Relaxed structures from a DFT study of the Ni adatom on Al/Ni-terminated CsCl-type NiAl(110)

They can include metastable forms and reference structures, such as a clean host or a free molecule. Learned potentials proposed many of the starting structures, and made any amorphous part.

A slab (Al40Ni41), relaxed in r2SCAN with the first 32 atoms held:
81
Lattice="5.7275 -8.0999 0 5.7275 8.0999 0 0 0 23" pbc="T T F"
Al 4.296 -6.075 6.5
Ni 2.864 -4.05 6.5
Ni 5.728 -4.05 6.5
Al 1.432 -2.025 6.5
Al 4.296 -2.025 6.5
Al 7.159 -2.025 6.5
Ni 0 0 6.5
Ni 2.864 0 6.5
Ni 5.728 0 6.5
Ni 8.591 0 6.5
Al 1.432 2.025 6.5
Al 4.296 2.025 6.5
Al 7.159 2.025 6.5
Ni 2.864 4.05 6.5
Ni 5.728 4.05 6.5
Al 4.296 6.075 6.5
Ni 5.727 -6.075 8.525
Al 4.296 -4.05 8.525
Al 7.159 -4.05 8.525
Ni 2.864 -2.025 8.525
Ni 5.728 -2.025 8.525
Ni 8.591 -2.025 8.525
Al 1.432 0 8.525
Al 4.296 0 8.525
Al 7.159 0 8.525
Al 10.023 0 8.525
Ni 2.864 2.025 8.525
Ni 5.728 2.025 8.525
Ni 8.591 2.025 8.525
Al 4.296 4.05 8.525
Al 7.159 4.05 8.525
Ni 5.727 6.075 8.525
Al 4.299 -6.073 10.546
Al 1.432 -2.02 10.533
Al 4.299 -2.026 10.546
Al 10.02 -2.026 10.546
Al 4.292 2.026 10.546
Al 7.159 2.02 10.533
Ni 5.732 4.05 10.532
Ni 8.588 4.05 10.532
Ni 5.727 -8.095 10.552
Al 7.159 -6.069 10.561
Ni 5.741 -4.05 10.57
Ni 8.577 -4.05 10.57
Al 7.16 -2.03 10.561
Ni 2.864 0.005 10.553
Ni 5.727 -0.004 10.552
Ni 8.591 -0.004 10.552
Al 4.252 -4.049 12.541
Ni 2.847 -2.007 12.54
Ni 5.743 2.009 12.541
Ni 8.575 2.008 12.54
Al 4.339 4.051 12.54
Ni 5.743 6.092 12.54
Ni 5.721 -6.056 12.584
Ni 5.721 -2.043 12.583
Ni 8.598 -2.043 12.584
Al 1.432 0.023 12.577
Al 4.295 0 12.582
Al 7.16 -0.021 12.577
Al 10.023 0.001 12.582
Ni 2.871 2.044 12.584
Al 7.159 4.051 12.554
Al 7.159 -4.05 12.673
Ni 5.736 -8.074 14.493
Ni 5.483 -4.049 14.532
Ni 2.855 0.027 14.493
Ni 5.736 -0.024 14.493
Ni 8.583 -0.025 14.493
Ni 3.109 4.051 14.53
Ni 5.773 4.051 14.483
Ni 8.546 4.051 14.483
Al 7.159 -6.038 14.69
Al 7.159 -2.059 14.689
Al 1.432 -2.003 14.672
Al 4.246 -1.995 14.684
Al 4.345 1.996 14.684
Al 7.16 2.005 14.672
Al 9.973 1.996 14.684
Al 4.345 6.105 14.685
Ni 7.161 -4.047 16.068

A slab (Al40Ni41), relaxed in r2SCAN with the first 32 atoms held:
81
Lattice="5.7275 -8.0999 0 5.7275 8.0999 0 0 0 23" pbc="T T F"
Al 4.296 -6.075 6.5
Ni 2.864 -4.05 6.5
Ni 5.728 -4.05 6.5
Al 1.432 -2.025 6.5
Al 4.296 -2.025 6.5
Al 7.159 -2.025 6.5
Ni 0 0 6.5
Ni 2.864 0 6.5
Ni 5.728 0 6.5
Ni 8.591 0 6.5
Al 1.432 2.025 6.5
Al 4.296 2.025 6.5
Al 7.159 2.025 6.5
Ni 2.864 4.05 6.5
Ni 5.728 4.05 6.5
Al 4.296 6.075 6.5
Ni 5.727 -6.075 8.525
Al 4.296 -4.05 8.525
Al 7.159 -4.05 8.525
Ni 2.864 -2.025 8.525
Ni 5.728 -2.025 8.525
Ni 8.591 -2.025 8.525
Al 1.432 0 8.525
Al 4.296 0 8.525
Al 7.159 0 8.525
Al 10.023 0 8.525
Ni 2.864 2.025 8.525
Ni 5.728 2.025 8.525
Ni 8.591 2.025 8.525
Al 4.296 4.05 8.525
Al 7.159 4.05 8.525
Ni 5.727 6.075 8.525
Al 4.295 -2.028 10.544
Al 7.16 -2.033 10.54
Ni 5.736 -0.004 10.544
Ni 8.583 -0.004 10.544
Al 1.432 2.019 10.537
Al 4.3 2.02 10.544
Al 10.019 2.02 10.544
Al 4.296 6.072 10.544
Ni 5.73 -4.055 10.552
Al 1.432 -2.026 10.558
Ni 0.011 -0.006 10.562
Ni 2.853 -0.006 10.562
Al 7.159 2.025 10.555
Ni 2.862 4.045 10.553
Ni 5.73 4.048 10.553
Ni 8.589 4.048 10.553
Ni 5.706 -6.096 12.525
Ni 5.741 -2.032 12.54
Ni 8.578 -2.032 12.54
Ni 2.885 2.003 12.526
Al 7.16 -4.088 12.588
Al 4.3 -4.049 12.58
Ni 2.866 -2.021 12.566
Al 1.432 0.024 12.635
Al 4.319 -0.012 12.557
Al 7.16 0.003 12.586
Al 10 -0.012 12.557
Ni 5.718 2.025 12.573
Ni 8.601 2.025 12.572
Al 7.16 4.043 12.587
Al 4.291 4.051 12.58
Ni 5.725 6.079 12.566
Ni 7.159 -6.038 14.506
Ni 5.742 -4.019 14.489
Ni 8.577 -4.019 14.489
Ni 2.943 -0.072 14.521
Ni 11.376 -0.072 14.521
Ni 5.717 0.014 14.497
Ni 8.602 0.014 14.497
Ni 5.71 4.011 14.5
Ni 8.609 4.011 14.499
Al 4.405 -6.076 14.676
Al 4.317 -2.059 14.682
Al 7.159 -1.993 14.667
Al 4.186 2.024 14.676
Al 7.16 2.014 14.681
Al 4.274 6.041 14.682
Al 7.159 6.008 14.665
Al 1.432 0.525 16.188

A slab (Al40Ni41), relaxed in r2SCAN with the first 32 atoms held:
81
Lattice="5.7275 -8.0999 0 5.7275 8.0999 0 0 0 23" pbc="T T F"
Al 4.296 -6.075 6.5
Ni 2.864 -4.05 6.5
Ni 5.728 -4.05 6.5
Al 1.432 -2.025 6.5
Al 4.296 -2.025 6.5
Al 7.159 -2.025 6.5
Ni 0 0 6.5
Ni 2.864 0 6.5
Ni 5.728 0 6.5
Ni 8.591 0 6.5
Al 1.432 2.025 6.5
Al 4.296 2.025 6.5
Al 7.159 2.025 6.5
Ni 2.864 4.05 6.5
Ni 5.728 4.05 6.5
Al 4.296 6.075 6.5
Ni 5.727 -6.075 8.525
Al 4.296 -4.05 8.525
Al 7.159 -4.05 8.525
Ni 2.864 -2.025 8.525
Ni 5.728 -2.025 8.525
Ni 8.591 -2.025 8.525
Al 1.432 0 8.525
Al 4.296 0 8.525
Al 7.159 0 8.525
Al 10.023 0 8.525
Ni 2.864 2.025 8.525
Ni 5.728 2.025 8.525
Ni 8.591 2.025 8.525
Al 4.296 4.05 8.525
Al 7.159 4.05 8.525
Ni 5.727 6.075 8.525
Al 1.432 -2.021 10.548
Al 4.295 -2.03 10.548
Al 7.16 -2.03 10.548
Al 10.023 -2.02 10.548
Ni 5.728 -0.003 10.533
Al 1.434 2.025 10.546
Al 4.301 2.025 10.527
Al 7.154 2.025 10.527
Al 10.021 2.025 10.546
Ni 5.728 4.053 10.533
Ni 5.728 -8.096 10.572
Ni 5.727 -4.054 10.572
Ni 2.866 -4.049 10.557
Ni 8.589 -4.049 10.557
Ni 2.861 -0.002 10.557
Ni 8.594 -0.001 10.557
Ni 5.728 -6.076 12.543
Ni 2.904 2.025 12.534
Ni 5.728 2.025 12.53
Ni 8.551 2.025 12.534
Al 4.292 -4.059 12.612
Al 7.163 -4.059 12.611
Ni 5.728 -2.056 12.565
Ni 2.864 -2.026 12.561
Ni 8.591 -2.026 12.561
Al 1.436 0.008 12.612
Al 4.314 -0.014 12.563
Al 7.141 -0.014 12.563
Al 10.019 0.008 12.612
Al 4.314 4.063 12.564
Al 7.141 4.063 12.564
Ni 5.728 6.105 12.565
Ni 2.947 -0.028 14.49
Ni 5.727 -0.03 14.494
Ni 8.508 -0.028 14.49
Ni 2.947 4.076 14.49
Ni 5.727 4.078 14.495
Ni 8.508 4.076 14.49
Ni 5.728 -8.036 14.586
Ni 5.728 -4.116 14.586
Al 1.581 2.024 14.592
Al 9.874 2.024 14.592
Al 4.31 -2.067 14.68
Al 7.145 -2.067 14.68
Al 1.418 -1.985 14.68
Al 10.038 -1.985 14.68
Al 4.343 2.024 14.672
Al 7.112 2.024 14.672
Ni 5.728 -6.074 16.18

A slab (Al40Ni41), relaxed in r2SCAN with the first 32 atoms held:
81
Lattice="5.7275 -8.0999 0 5.7275 8.0999 0 0 0 23" pbc="T T F"
Al 4.296 -6.075 6.5
Ni 2.864 -4.05 6.5
Ni 5.728 -4.05 6.5
Al 1.432 -2.025 6.5
Al 4.296 -2.025 6.5
Al 7.159 -2.025 6.5
Ni 0 0 6.5
Ni 2.864 0 6.5
Ni 5.728 0 6.5
Ni 8.591 0 6.5
Al 1.432 2.025 6.5
Al 4.296 2.025 6.5
Al 7.159 2.025 6.5
Ni 2.864 4.05 6.5
Ni 5.728 4.05 6.5
Al 4.296 6.075 6.5
Ni 5.727 -6.075 8.525
Al 4.296 -4.05 8.525
Al 7.159 -4.05 8.525
Ni 2.864 -2.025 8.525
Ni 5.728 -2.025 8.525
Ni 8.591 -2.025 8.525
Al 1.432 0 8.525
Al 4.296 0 8.525
Al 7.159 0 8.525
Al 10.023 0 8.525
Ni 2.864 2.025 8.525
Ni 5.728 2.025 8.525
Ni 8.591 2.025 8.525
Al 4.296 4.05 8.525
Al 7.159 4.05 8.525
Ni 5.727 6.075 8.525
Al 7.157 -6.075 10.546
Ni 2.864 -4.047 10.533
Al 1.432 -2.021 10.548
Al 4.296 -2.021 10.548
Al 7.159 -2.03 10.548
Ni 8.591 -0.003 10.533
Al 4.298 2.025 10.546
Al 7.164 2.025 10.527
Al 10.018 2.025 10.527
Al 4.296 6.07 10.548
Ni 5.73 -4.049 10.557
Ni 0.003 -0.001 10.557
Ni 2.864 0.004 10.572
Ni 5.725 -0.001 10.557
Ni 2.864 4.046 10.572
Ni 5.725 4.051 10.557
Ni 5.687 -6.075 12.534
Ni 2.864 2.025 12.543
Ni 5.768 2.025 12.534
Ni 8.591 2.025 12.53
Al 7.155 -4.059 12.612
Al 4.277 -4.037 12.564
Ni 8.591 -2.056 12.565
Ni 2.864 -1.995 12.565
Ni 5.728 -2.025 12.561
Al 1.428 0.008 12.612
Al 4.3 0.008 12.612
Al 7.178 -0.014 12.564
Al 10.005 -0.014 12.564
Al 4.3 4.041 12.612
Al 7.178 4.063 12.564
Ni 5.727 6.075 12.561
Ni 2.864 -4.021 14.494
Ni 5.644 -4.023 14.49
Ni 5.811 -0.028 14.49
Ni 8.591 -0.029 14.494
Ni 11.372 -0.028 14.49
Ni 5.811 4.077 14.49
Al 7.011 -6.076 14.592
Ni 2.864 0.064 14.586
Al 4.444 2.024 14.592
Ni 2.864 3.985 14.586
Al 7.174 -2.066 14.68
Al 1.446 -1.985 14.68
Al 4.281 -1.985 14.68
Al 7.207 2.025 14.672
Al 9.975 2.024 14.672
Al 4.281 6.033 14.68
Ni 2.864 2.024 16.18
